Relaxed structures from a DFT study of an adlayer of atomic Si on Si-terminated C49-TiSi2(021) (axes a < c < b)

They can include metastable forms and reference structures, such as a clean host or a free molecule. Learned potentials proposed many of the starting structures, and made any amorphous part.

A slab (Si61Ti30), relaxed in rev-vdW-DF2 with the first 50 atoms held:
91
Lattice="11.7086 0 0 -1.6479 11.592 0 0 0 25" pbc="T T F"
Si 1.822 2.099 6
Si 10.859 4.418 6
Si 8.188 6.736 6
Si 5.517 9.055 6
Si 2.845 11.373 6
Si 8.806 2.053 6.371
Si 6.135 4.371 6.371
Si 3.464 6.689 6.371
Si 0.793 9.008 6.371
Si 9.83 11.326 6.371
Ti 7.108 0.096 7.026
Ti 4.437 2.414 7.026
Ti 1.766 4.732 7.026
Ti -0.906 7.051 7.026
Ti 8.132 9.369 7.026
Ti 11.299 2.226 7.299
Ti 8.627 4.544 7.299
Ti 5.956 6.863 7.299
Ti 3.285 9.181 7.299
Ti 0.614 11.499 7.299
Si 9.6 0.269 7.954
Si 6.929 2.587 7.954
Si 4.258 4.906 7.954
Si 1.586 7.224 7.954
Si -1.085 9.543 7.954
Si 4.876 0.222 8.325
Si 2.205 2.541 8.325
Si -0.466 4.859 8.325
Si 8.571 7.177 8.325
Si 5.9 9.496 8.325
Si 0.732 0.844 9.162
Si 9.77 3.162 9.162
Si 7.098 5.481 9.162
Si 4.427 7.799 9.162
Si 1.756 10.117 9.162
Si 7.717 0.797 9.533
Si 5.045 3.115 9.533
Si 2.374 5.434 9.533
Si -0.297 7.752 9.533
Si 8.74 10.07 9.533
Ti 3.347 1.158 10.188
Ti 0.676 3.477 10.188
Ti 9.713 5.795 10.188
Ti 7.042 8.114 10.188
Ti 4.371 10.432 10.188
Ti 10.209 0.97 10.46
Ti 7.538 3.289 10.46
Ti 4.866 5.607 10.46
Ti 2.195 7.926 10.46
Ti -0.476 10.244 10.46
Si 5.844 1.335 11.128
Si 3.179 3.653 11.126
Si 0.498 5.97 11.145
Si 9.535 8.299 11.126
Si 6.865 10.611 11.128
Si 1.139 1.329 11.516
Si 10.185 3.64 11.529
Si 7.522 5.952 11.517
Si 4.852 8.283 11.516
Si 2.175 10.606 11.516
Si 6.051 4.265 12.327
Si 3.385 6.59 12.319
Si 0.705 8.916 12.319
Si 9.737 11.227 12.327
Si 8.731 1.965 12.362
Si 3.925 1.824 12.8
Si 1.298 4.133 12.778
Si 10.274 6.505 12.777
Si 7.619 8.78 12.8
Si 4.953 11.104 12.793
Ti 5.924 6.802 13.338
Ti 3.246 9.137 13.334
Ti 0.558 11.46 13.338
Ti 11.264 2.186 13.389
Ti 8.594 4.504 13.389
Ti 6.447 2.044 13.59
Ti 3.804 4.368 13.613
Ti 1.147 6.719 13.59
Ti 10.155 9.018 13.613
Ti 7.482 11.307 13.59
Si 4.796 0.12 14.343
Si -0.481 4.846 14.282
Si 5.809 9.402 14.343
Si 2.145 2.443 14.352
Si 8.483 7.104 14.353
Si 6.225 4.442 14.647
Si 3.56 6.789 14.632
Si 0.877 9.117 14.633
Si 9.888 11.425 14.647
Si 8.819 2.07 14.725
Si 10.17 3.586 15.833

A slab (Si61Ti30), relaxed in rev-vdW-DF2 with the first 50 atoms held:
91
Lattice="11.7086 0 0 -1.6479 11.592 0 0 0 25" pbc="T T F"
Si 1.822 2.099 6
Si 10.859 4.418 6
Si 8.188 6.736 6
Si 5.517 9.055 6
Si 2.845 11.373 6
Si 8.806 2.053 6.371
Si 6.135 4.371 6.371
Si 3.464 6.689 6.371
Si 0.793 9.008 6.371
Si 9.83 11.326 6.371
Ti 7.108 0.096 7.026
Ti 4.437 2.414 7.026
Ti 1.766 4.732 7.026
Ti -0.906 7.051 7.026
Ti 8.132 9.369 7.026
Ti 11.299 2.226 7.299
Ti 8.627 4.544 7.299
Ti 5.956 6.863 7.299
Ti 3.285 9.181 7.299
Ti 0.614 11.499 7.299
Si 9.6 0.269 7.954
Si 6.929 2.587 7.954
Si 4.258 4.906 7.954
Si 1.586 7.224 7.954
Si -1.085 9.543 7.954
Si 4.876 0.222 8.325
Si 2.205 2.541 8.325
Si -0.466 4.859 8.325
Si 8.571 7.177 8.325
Si 5.9 9.496 8.325
Si 0.732 0.844 9.162
Si 9.77 3.162 9.162
Si 7.098 5.481 9.162
Si 4.427 7.799 9.162
Si 1.756 10.117 9.162
Si 7.717 0.797 9.533
Si 5.045 3.115 9.533
Si 2.374 5.434 9.533
Si -0.297 7.752 9.533
Si 8.74 10.07 9.533
Ti 3.347 1.158 10.188
Ti 0.676 3.477 10.188
Ti 9.713 5.795 10.188
Ti 7.042 8.114 10.188
Ti 4.371 10.432 10.188
Ti 10.209 0.97 10.46
Ti 7.538 3.289 10.46
Ti 4.866 5.607 10.46
Ti 2.195 7.926 10.46
Ti -0.476 10.244 10.46
Si 5.857 1.334 11.128
Si 3.168 3.668 11.128
Si 0.495 5.977 11.13
Si 9.534 8.287 11.133
Si 6.871 10.605 11.13
Si 1.113 1.298 11.496
Si 10.178 3.634 11.511
Si 7.512 5.959 11.514
Si 4.836 8.271 11.512
Si 2.151 10.561 11.497
Si 8.707 1.945 12.329
Si 6.043 4.266 12.34
Si 3.372 6.575 12.33
Si 0.691 8.886 12.327
Si 9.724 11.208 12.328
Si 3.92 1.818 12.697
Si 1.252 4.181 12.799
Si 10.284 6.458 12.807
Si 7.617 8.773 12.807
Si 4.985 11.104 12.799
Ti 8.583 4.484 13.338
Ti 5.901 6.811 13.339
Ti 0.572 11.452 13.337
Ti 11.241 2.18 13.366
Ti 3.246 9.12 13.367
Ti 6.449 2.053 13.583
Ti 3.798 4.355 13.587
Ti 1.117 6.681 13.611
Ti 10.157 9.002 13.608
Ti 7.482 11.319 13.611
Si 4.742 0.017 14.27
Si 2.019 2.38 14.268
Si -0.546 4.768 14.365
Si 8.488 7.086 14.372
Si 5.819 9.406 14.365
Si 8.873 2.136 14.649
Si 0.863 9.089 14.649
Si 9.901 11.407 14.649
Si 6.279 4.537 14.67
Si 3.535 6.768 14.65
Si 4.256 2.203 15.251

A slab (Si61Ti30), relaxed in rev-vdW-DF2 with the first 50 atoms held:
91
Lattice="11.7086 0 0 -1.6479 11.592 0 0 0 25" pbc="T T F"
Si 1.822 2.099 6
Si 10.859 4.418 6
Si 8.188 6.736 6
Si 5.517 9.055 6
Si 2.845 11.373 6
Si 8.806 2.053 6.371
Si 6.135 4.371 6.371
Si 3.464 6.689 6.371
Si 0.793 9.008 6.371
Si 9.83 11.326 6.371
Ti 7.108 0.096 7.026
Ti 4.437 2.414 7.026
Ti 1.766 4.732 7.026
Ti -0.906 7.051 7.026
Ti 8.132 9.369 7.026
Ti 11.299 2.226 7.299
Ti 8.627 4.544 7.299
Ti 5.956 6.863 7.299
Ti 3.285 9.181 7.299
Ti 0.614 11.499 7.299
Si 9.6 0.269 7.954
Si 6.929 2.587 7.954
Si 4.258 4.906 7.954
Si 1.586 7.224 7.954
Si -1.085 9.543 7.954
Si 4.876 0.222 8.325
Si 2.205 2.541 8.325
Si -0.466 4.859 8.325
Si 8.571 7.177 8.325
Si 5.9 9.496 8.325
Si 0.732 0.844 9.162
Si 9.77 3.162 9.162
Si 7.098 5.481 9.162
Si 4.427 7.799 9.162
Si 1.756 10.117 9.162
Si 7.717 0.797 9.533
Si 5.045 3.115 9.533
Si 2.374 5.434 9.533
Si -0.297 7.752 9.533
Si 8.74 10.07 9.533
Ti 3.347 1.158 10.188
Ti 0.676 3.477 10.188
Ti 9.713 5.795 10.188
Ti 7.042 8.114 10.188
Ti 4.371 10.432 10.188
Ti 10.209 0.97 10.46
Ti 7.538 3.289 10.46
Ti 4.866 5.607 10.46
Ti 2.195 7.926 10.46
Ti -0.476 10.244 10.46
Si 5.843 1.333 11.134
Si 3.172 3.653 11.131
Si 0.502 5.975 11.145
Si 9.536 8.291 11.131
Si 6.864 10.609 11.134
Si 1.146 1.328 11.512
Si 10.188 3.644 11.514
Si 7.52 5.958 11.512
Si 4.832 8.27 11.521
Si 2.165 10.585 11.521
Si 8.718 1.95 12.325
Si 6.049 4.261 12.317
Si 3.352 6.579 12.342
Si 0.699 8.881 12.342
Si 9.733 11.225 12.317
Si 3.929 1.817 12.805
Si 1.264 4.137 12.812
Si 10.284 6.47 12.812
Si 7.612 8.782 12.805
Si 4.95 11.1 12.803
Ti 11.249 2.175 13.335
Ti 8.584 4.488 13.335
Ti 5.927 6.808 13.336
Ti 0.563 11.463 13.336
Ti 3.243 9.133 13.386
Ti 6.46 2.043 13.606
Ti 3.809 4.354 13.593
Ti 1.098 6.661 13.612
Ti 10.14 9.021 13.593
Ti 7.479 11.32 13.606
Si -0.554 4.758 14.347
Si 4.797 0.134 14.359
Si 2.147 2.452 14.366
Si 8.491 7.108 14.366
Si 5.824 9.405 14.359
Si 8.885 2.143 14.641
Si 6.239 4.451 14.631
Si 9.894 11.44 14.631
Si 3.634 6.727 14.684
Si 0.806 9.181 14.684
Si 2.182 7.91 16

A slab (Si65Ti30), relaxed in rev-vdW-DF2 with the first 50 atoms held:
95
Lattice="11.7086 0 0 -1.6479 11.592 0 0 0 25" pbc="T T F"
Si 1.822 2.099 6
Si 10.859 4.418 6
Si 8.188 6.736 6
Si 5.517 9.055 6
Si 2.845 11.373 6
Si 8.806 2.053 6.371
Si 6.135 4.371 6.371
Si 3.464 6.689 6.371
Si 0.793 9.008 6.371
Si 9.83 11.326 6.371
Ti 7.108 0.096 7.026
Ti 4.437 2.414 7.026
Ti 1.766 4.732 7.026
Ti -0.906 7.051 7.026
Ti 8.132 9.369 7.026
Ti 11.299 2.226 7.299
Ti 8.627 4.544 7.299
Ti 5.956 6.863 7.299
Ti 3.285 9.181 7.299
Ti 0.614 11.499 7.299
Si 9.6 0.269 7.954
Si 6.929 2.587 7.954
Si 4.258 4.906 7.954
Si 1.586 7.224 7.954
Si -1.085 9.543 7.954
Si 4.876 0.222 8.325
Si 2.205 2.541 8.325
Si -0.466 4.859 8.325
Si 8.571 7.177 8.325
Si 5.9 9.496 8.325
Si 0.732 0.844 9.162
Si 9.77 3.162 9.162
Si 7.098 5.481 9.162
Si 4.427 7.799 9.162
Si 1.756 10.117 9.162
Si 7.717 0.797 9.533
Si 5.045 3.115 9.533
Si 2.374 5.434 9.533
Si -0.297 7.752 9.533
Si 8.74 10.07 9.533
Ti 3.347 1.158 10.188
Ti 0.676 3.477 10.188
Ti 9.713 5.795 10.188
Ti 7.042 8.114 10.188
Ti 4.371 10.432 10.188
Ti 10.209 0.97 10.46
Ti 7.538 3.289 10.46
Ti 4.866 5.607 10.46
Ti 2.195 7.926 10.46
Ti -0.476 10.244 10.46
Si 5.845 1.339 11.124
Si 3.169 3.65 11.129
Si 0.503 5.971 11.128
Si 9.535 8.292 11.129
Si 6.868 10.604 11.124
Si 1.152 1.315 11.505
Si 10.188 3.643 11.508
Si 7.516 5.96 11.507
Si 4.837 8.285 11.511
Si 2.174 10.601 11.519
Si 8.746 1.97 12.349
Si 6.064 4.295 12.347
Si 3.398 6.609 12.349
Si 9.754 11.245 12.345
Si 0.721 8.935 12.351
Si 3.944 1.828 12.775
Si 1.259 4.15 12.773
Si 10.306 6.475 12.785
Si 7.624 8.782 12.775
Si 4.967 11.111 12.761
Ti 11.277 2.184 13.328
Ti 8.604 4.512 13.343
Ti 5.926 6.828 13.327
Ti 3.251 9.164 13.377
Ti 0.583 11.472 13.369
Ti 3.803 4.382 13.54
Ti 7.497 11.334 13.537
Ti 6.486 2.074 13.561
Ti 1.144 6.699 13.558
Ti 10.167 9.03 13.554
Si 4.879 0.178 14.297
Si 2.185 2.498 14.289
Si -0.506 4.825 14.3
Si 8.546 7.13 14.297
Si 5.858 9.467 14.294
Si 8.848 2.079 14.717
Si 6.158 4.413 14.714
Si 3.503 6.715 14.714
Si 0.835 9.027 14.716
Si 9.849 11.362 14.706
Si 10.572 3.217 15.85
Si 1.87 10.779 15.83
Si 0.739 1.597 15.864
Si 7.057 6.27 15.854
Si 5.204 7.884 15.855

A slab (Si65Ti30), relaxed in rev-vdW-DF2 with the first 50 atoms held:
95
Lattice="11.7086 0 0 -1.6479 11.592 0 0 0 25" pbc="T T F"
Si 1.822 2.099 6
Si 10.859 4.418 6
Si 8.188 6.736 6
Si 5.517 9.055 6
Si 2.845 11.373 6
Si 8.806 2.053 6.371
Si 6.135 4.371 6.371
Si 3.464 6.689 6.371
Si 0.793 9.008 6.371
Si 9.83 11.326 6.371
Ti 7.108 0.096 7.026
Ti 4.437 2.414 7.026
Ti 1.766 4.732 7.026
Ti -0.906 7.051 7.026
Ti 8.132 9.369 7.026
Ti 11.299 2.226 7.299
Ti 8.627 4.544 7.299
Ti 5.956 6.863 7.299
Ti 3.285 9.181 7.299
Ti 0.614 11.499 7.299
Si 9.6 0.269 7.954
Si 6.929 2.587 7.954
Si 4.258 4.906 7.954
Si 1.586 7.224 7.954
Si -1.085 9.543 7.954
Si 4.876 0.222 8.325
Si 2.205 2.541 8.325
Si -0.466 4.859 8.325
Si 8.571 7.177 8.325
Si 5.9 9.496 8.325
Si 0.732 0.844 9.162
Si 9.77 3.162 9.162
Si 7.098 5.481 9.162
Si 4.427 7.799 9.162
Si 1.756 10.117 9.162
Si 7.717 0.797 9.533
Si 5.045 3.115 9.533
Si 2.374 5.434 9.533
Si -0.297 7.752 9.533
Si 8.74 10.07 9.533
Ti 3.347 1.158 10.188
Ti 0.676 3.477 10.188
Ti 9.713 5.795 10.188
Ti 7.042 8.114 10.188
Ti 4.371 10.432 10.188
Ti 10.209 0.97 10.46
Ti 7.538 3.289 10.46
Ti 4.866 5.607 10.46
Ti 2.195 7.926 10.46
Ti -0.476 10.244 10.46
Si 5.845 1.339 11.124
Si 3.169 3.65 11.129
Si 0.503 5.972 11.128
Si 9.535 8.292 11.129
Si 6.868 10.604 11.124
Si 1.152 1.315 11.505
Si 10.188 3.643 11.508
Si 7.516 5.96 11.507
Si 4.837 8.285 11.511
Si 2.174 10.601 11.52
Si 8.746 1.97 12.348
Si 6.064 4.295 12.347
Si 3.398 6.61 12.349
Si 9.754 11.245 12.345
Si 0.722 8.935 12.351
Si 3.944 1.829 12.775
Si 1.259 4.15 12.773
Si 10.306 6.475 12.786
Si 7.624 8.782 12.775
Si 4.967 11.111 12.761
Ti 11.276 2.184 13.328
Ti 8.603 4.512 13.343
Ti 5.925 6.828 13.327
Ti 3.252 9.164 13.378
Ti 0.583 11.473 13.37
Ti 3.803 4.382 13.54
Ti 7.497 11.334 13.537
Ti 6.487 2.074 13.561
Ti 1.144 6.698 13.558
Ti 10.166 9.03 13.555
Si 4.879 0.179 14.298
Si 2.185 2.498 14.29
Si -0.506 4.825 14.3
Si 8.546 7.13 14.297
Si 5.859 9.468 14.295
Si 8.848 2.079 14.716
Si 6.157 4.414 14.714
Si 3.502 6.716 14.714
Si 0.835 9.027 14.716
Si 9.849 11.362 14.705
Si 10.572 3.216 15.85
Si 1.879 10.771 15.831
Si 0.739 1.597 15.864
Si 7.054 6.272 15.853
Si 5.202 7.886 15.856

A slab (Si65Ti30), relaxed in rev-vdW-DF2 with the first 50 atoms held:
95
Lattice="11.7086 0 0 -1.6479 11.592 0 0 0 25" pbc="T T F"
Si 1.822 2.099 6
Si 10.859 4.418 6
Si 8.188 6.736 6
Si 5.517 9.055 6
Si 2.845 11.373 6
Si 8.806 2.053 6.371
Si 6.135 4.371 6.371
Si 3.464 6.689 6.371
Si 0.793 9.008 6.371
Si 9.83 11.326 6.371
Ti 7.108 0.096 7.026
Ti 4.437 2.414 7.026
Ti 1.766 4.732 7.026
Ti -0.906 7.051 7.026
Ti 8.132 9.369 7.026
Ti 11.299 2.226 7.299
Ti 8.627 4.544 7.299
Ti 5.956 6.863 7.299
Ti 3.285 9.181 7.299
Ti 0.614 11.499 7.299
Si 9.6 0.269 7.954
Si 6.929 2.587 7.954
Si 4.258 4.906 7.954
Si 1.586 7.224 7.954
Si -1.085 9.543 7.954
Si 4.876 0.222 8.325
Si 2.205 2.541 8.325
Si -0.466 4.859 8.325
Si 8.571 7.177 8.325
Si 5.9 9.496 8.325
Si 0.732 0.844 9.162
Si 9.77 3.162 9.162
Si 7.098 5.481 9.162
Si 4.427 7.799 9.162
Si 1.756 10.117 9.162
Si 7.717 0.797 9.533
Si 5.045 3.115 9.533
Si 2.374 5.434 9.533
Si -0.297 7.752 9.533
Si 8.74 10.07 9.533
Ti 3.347 1.158 10.188
Ti 0.676 3.477 10.188
Ti 9.713 5.795 10.188
Ti 7.042 8.114 10.188
Ti 4.371 10.432 10.188
Ti 10.209 0.97 10.46
Ti 7.538 3.289 10.46
Ti 4.866 5.607 10.46
Ti 2.195 7.926 10.46
Ti -0.476 10.244 10.46
Si 5.833 1.353 11.113
Si 3.161 3.647 11.139
Si 0.507 5.98 11.114
Si 9.531 8.28 11.139
Si 6.884 10.602 11.113
Si 1.144 1.327 11.51
Si 10.181 3.637 11.525
Si 7.518 5.956 11.51
Si 4.832 8.265 11.503
Si 2.16 10.583 11.503
Si 8.714 1.946 12.334
Si 6.054 4.295 12.343
Si 9.766 11.235 12.343
Si 3.386 6.599 12.357
Si 0.714 8.918 12.357
Si 4.96 11.111 12.69
Si 3.949 1.817 12.807
Si 1.219 4.168 12.797
Si 10.321 6.43 12.797
Si 7.609 8.802 12.807
Ti 5.922 6.813 13.32
Ti 3.267 9.161 13.34
Ti 0.569 11.458 13.32
Ti 11.251 2.178 13.368
Ti 8.587 4.49 13.368
Ti 6.475 2.076 13.541
Ti 3.785 4.379 13.544
Ti 10.169 9 13.544
Ti 7.51 11.34 13.541
Ti 1.128 6.696 13.588
Si 4.905 0.128 14.341
Si 2.156 2.51 14.291
Si 8.548 7.125 14.291
Si 5.802 9.511 14.34
Si -0.541 4.773 14.362
Si 8.897 2.156 14.716
Si 6.112 4.413 14.707
Si 3.515 6.72 14.73
Si 0.816 9.062 14.73
Si 9.875 11.309 14.707
Si 7.355 0.379 15.414
Si 1.484 0.926 15.837
Si 7.074 6.237 15.837
Si 5.241 7.85 15.873
Si 1.691 10.931 15.873

A slab (Si65Ti30), relaxed in rev-vdW-DF2 with the first 50 atoms held:
95
Lattice="11.7086 0 0 -1.6479 11.592 0 0 0 25" pbc="T T F"
Si 1.822 2.099 6
Si 10.859 4.418 6
Si 8.188 6.736 6
Si 5.517 9.055 6
Si 2.845 11.373 6
Si 8.806 2.053 6.371
Si 6.135 4.371 6.371
Si 3.464 6.689 6.371
Si 0.793 9.008 6.371
Si 9.83 11.326 6.371
Ti 7.108 0.096 7.026
Ti 4.437 2.414 7.026
Ti 1.766 4.732 7.026
Ti -0.906 7.051 7.026
Ti 8.132 9.369 7.026
Ti 11.299 2.226 7.299
Ti 8.627 4.544 7.299
Ti 5.956 6.863 7.299
Ti 3.285 9.181 7.299
Ti 0.614 11.499 7.299
Si 9.6 0.269 7.954
Si 6.929 2.587 7.954
Si 4.258 4.906 7.954
Si 1.586 7.224 7.954
Si -1.085 9.543 7.954
Si 4.876 0.222 8.325
Si 2.205 2.541 8.325
Si -0.466 4.859 8.325
Si 8.571 7.177 8.325
Si 5.9 9.496 8.325
Si 0.732 0.844 9.162
Si 9.77 3.162 9.162
Si 7.098 5.481 9.162
Si 4.427 7.799 9.162
Si 1.756 10.117 9.162
Si 7.717 0.797 9.533
Si 5.045 3.115 9.533
Si 2.374 5.434 9.533
Si -0.297 7.752 9.533
Si 8.74 10.07 9.533
Ti 3.347 1.158 10.188
Ti 0.676 3.477 10.188
Ti 9.713 5.795 10.188
Ti 7.042 8.114 10.188
Ti 4.371 10.432 10.188
Ti 10.209 0.97 10.46
Ti 7.538 3.289 10.46
Ti 4.866 5.607 10.46
Ti 2.195 7.926 10.46
Ti -0.476 10.244 10.46
Si 5.84 1.324 11.136
Si 3.174 3.651 11.137
Si 0.49 5.974 11.139
Si 9.552 8.287 11.111
Si 6.868 10.627 11.093
Si 1.142 1.319 11.514
Si 10.181 3.635 11.499
Si 7.507 5.949 11.505
Si 4.827 8.263 11.499
Si 2.176 10.59 11.518
Si 8.716 1.971 12.332
Si 3.374 6.579 12.319
Si 9.748 11.224 12.337
Si 6.07 4.286 12.366
Si 0.719 8.923 12.354
Si 7.619 8.813 12.672
Si 3.924 1.828 12.783
Si 1.262 4.148 12.788
Si 10.28 6.495 12.806
Si 4.99 11.087 12.83
Ti 11.241 2.194 13.341
Ti 8.608 4.487 13.322
Ti 5.929 6.861 13.343
Ti 0.571 11.448 13.342
Ti 3.275 9.13 13.375
Ti 6.464 2.056 13.543
Ti 10.149 9.02 13.531
Ti 7.502 11.344 13.526
Ti 3.817 4.385 13.589
Ti 1.142 6.707 13.576
Si 4.856 0.168 14.31
Si 2.139 2.485 14.31
Si -0.497 4.826 14.284
Si 5.907 9.342 14.302
Si 8.443 7.199 14.362
Si 3.549 6.77 14.64
Si 8.796 2.073 14.697
Si 6.222 4.399 14.737
Si 0.798 9.033 14.723
Si 9.852 11.366 14.73
Si 8.278 9.573 15.491
Si 9.819 3.849 15.846
Si 1.707 10.885 15.848
Si 1.512 0.898 15.91
Si 7.997 5.473 15.874

A slab (Si68Ti30), relaxed in rev-vdW-DF2 with the first 50 atoms held:
98
Lattice="11.7086 0 0 -1.6479 11.592 0 0 0 25" pbc="T T F"
Si 1.822 2.099 6
Si 10.859 4.418 6
Si 8.188 6.736 6
Si 5.517 9.055 6
Si 2.845 11.373 6
Si 8.806 2.053 6.371
Si 6.135 4.371 6.371
Si 3.464 6.689 6.371
Si 0.793 9.008 6.371
Si 9.83 11.326 6.371
Ti 7.108 0.096 7.026
Ti 4.437 2.414 7.026
Ti 1.766 4.732 7.026
Ti -0.906 7.051 7.026
Ti 8.132 9.369 7.026
Ti 11.299 2.226 7.299
Ti 8.627 4.544 7.299
Ti 5.956 6.863 7.299
Ti 3.285 9.181 7.299
Ti 0.614 11.499 7.299
Si 9.6 0.269 7.954
Si 6.929 2.587 7.954
Si 4.258 4.906 7.954
Si 1.586 7.224 7.954
Si -1.085 9.543 7.954
Si 4.876 0.222 8.325
Si 2.205 2.541 8.325
Si -0.466 4.859 8.325
Si 8.571 7.177 8.325
Si 5.9 9.496 8.325
Si 0.732 0.844 9.162
Si 9.77 3.162 9.162
Si 7.098 5.481 9.162
Si 4.427 7.799 9.162
Si 1.756 10.117 9.162
Si 7.717 0.797 9.533
Si 5.045 3.115 9.533
Si 2.374 5.434 9.533
Si -0.297 7.752 9.533
Si 8.74 10.07 9.533
Ti 3.347 1.158 10.188
Ti 0.676 3.477 10.188
Ti 9.713 5.795 10.188
Ti 7.042 8.114 10.188
Ti 4.371 10.432 10.188
Ti 10.209 0.97 10.46
Ti 7.538 3.289 10.46
Ti 4.866 5.607 10.46
Ti 2.195 7.926 10.46
Ti -0.476 10.244 10.46
Si 5.834 1.336 11.122
Si 3.182 3.664 11.147
Si 0.499 5.96 11.121
Si 9.54 8.289 11.103
Si 6.872 10.619 11.107
Si 1.137 1.309 11.519
Si 10.192 3.624 11.499
Si 7.49 5.941 11.503
Si 4.827 8.252 11.498
Si 2.158 10.599 11.481
Si 8.731 1.95 12.335
Si 0.702 8.912 12.321
Si 6.049 4.283 12.373
Si 3.382 6.598 12.372
Si 9.757 11.223 12.362
Si 10.307 6.474 12.744
Si 7.629 8.806 12.662
Si 4.976 11.12 12.741
Si 3.907 1.862 12.79
Si 1.287 4.136 12.788
Ti 8.634 4.492 13.329
Ti 3.228 9.194 13.307
Ti 0.614 11.428 13.342
Ti 11.255 2.199 13.374
Ti 5.95 6.883 13.43
Ti 6.487 2.061 13.52
Ti 1.123 6.706 13.518
Ti 10.127 9 13.539
Ti 3.817 4.403 13.634
Ti 7.505 11.3 13.576
Si 4.875 0.217 14.253
Si -0.46 4.837 14.276
Si 8.482 7.07 14.27
Si 5.79 9.42 14.298
Si 2.146 2.473 14.383
Si 8.812 2.047 14.703
Si 0.762 8.982 14.681
Si 6.342 4.304 14.779
Si 3.343 6.925 14.777
Si 9.928 11.385 14.771
Si 8.304 9.536 15.33
Si 2.004 10.621 15.822
Si 1.697 0.76 15.942
Si 10.026 3.692 15.858
Si 8.225 5.332 15.888
Si 4.043 8.982 15.89
Si 6.648 7.675 16.027
Si 5.056 5.872 16.073

A slab (Si68Ti30), relaxed in rev-vdW-DF2 with the first 50 atoms held:
98
Lattice="11.7086 0 0 -1.6479 11.592 0 0 0 25" pbc="T T F"
Si 1.822 2.099 6
Si 10.859 4.418 6
Si 8.188 6.736 6
Si 5.517 9.055 6
Si 2.845 11.373 6
Si 8.806 2.053 6.371
Si 6.135 4.371 6.371
Si 3.464 6.689 6.371
Si 0.793 9.008 6.371
Si 9.83 11.326 6.371
Ti 7.108 0.096 7.026
Ti 4.437 2.414 7.026
Ti 1.766 4.732 7.026
Ti -0.906 7.051 7.026
Ti 8.132 9.369 7.026
Ti 11.299 2.226 7.299
Ti 8.627 4.544 7.299
Ti 5.956 6.863 7.299
Ti 3.285 9.181 7.299
Ti 0.614 11.499 7.299
Si 9.6 0.269 7.954
Si 6.929 2.587 7.954
Si 4.258 4.906 7.954
Si 1.586 7.224 7.954
Si -1.085 9.543 7.954
Si 4.876 0.222 8.325
Si 2.205 2.541 8.325
Si -0.466 4.859 8.325
Si 8.571 7.177 8.325
Si 5.9 9.496 8.325
Si 0.732 0.844 9.162
Si 9.77 3.162 9.162
Si 7.098 5.481 9.162
Si 4.427 7.799 9.162
Si 1.756 10.117 9.162
Si 7.717 0.797 9.533
Si 5.045 3.115 9.533
Si 2.374 5.434 9.533
Si -0.297 7.752 9.533
Si 8.74 10.07 9.533
Ti 3.347 1.158 10.188
Ti 0.676 3.477 10.188
Ti 9.713 5.795 10.188
Ti 7.042 8.114 10.188
Ti 4.371 10.432 10.188
Ti 10.209 0.97 10.46
Ti 7.538 3.289 10.46
Ti 4.866 5.607 10.46
Ti 2.195 7.926 10.46
Ti -0.476 10.244 10.46
Si 5.848 1.342 11.12
Si 3.173 3.667 11.094
Si 0.503 5.972 11.131
Si 9.539 8.295 11.128
Si 6.862 10.608 11.125
Si 1.142 1.311 11.502
Si 10.176 3.632 11.502
Si 7.512 5.95 11.517
Si 4.827 8.272 11.508
Si 2.163 10.587 11.508
Si 6.047 4.283 12.349
Si 3.376 6.582 12.342
Si 8.728 1.96 12.351
Si 0.722 8.919 12.361
Si 9.757 11.25 12.355
Si 3.918 1.838 12.67
Si 1.269 4.113 12.717
Si 10.31 6.49 12.803
Si 7.631 8.785 12.769
Si 4.947 11.129 12.789
Ti 11.259 2.2 13.328
Ti 5.923 6.848 13.35
Ti 8.613 4.499 13.351
Ti 3.254 9.153 13.361
Ti 0.605 11.464 13.355
Ti 3.786 4.367 13.537
Ti 7.503 11.331 13.542
Ti 6.452 2.084 13.598
Ti 1.15 6.688 13.591
Ti 10.163 9.039 13.57
Si 4.764 0.199 14.267
Si 2.206 2.452 14.348
Si -0.513 4.776 14.251
Si 8.537 7.142 14.313
Si 5.868 9.476 14.28
Si 8.833 2.051 14.717
Si 6.199 4.46 14.744
Si 3.526 6.769 14.731
Si 0.814 9.061 14.73
Si 9.855 11.391 14.728
Si 4.645 2.674 15.472
Si 1.998 5.032 15.478
Si 2.438 10.28 15.849
Si 0.607 1.715 15.88
Si 10.451 3.295 15.867
Si 7.033 6.35 15.938
Si 5.172 7.994 15.943
Si 4.183 4.825 16.391
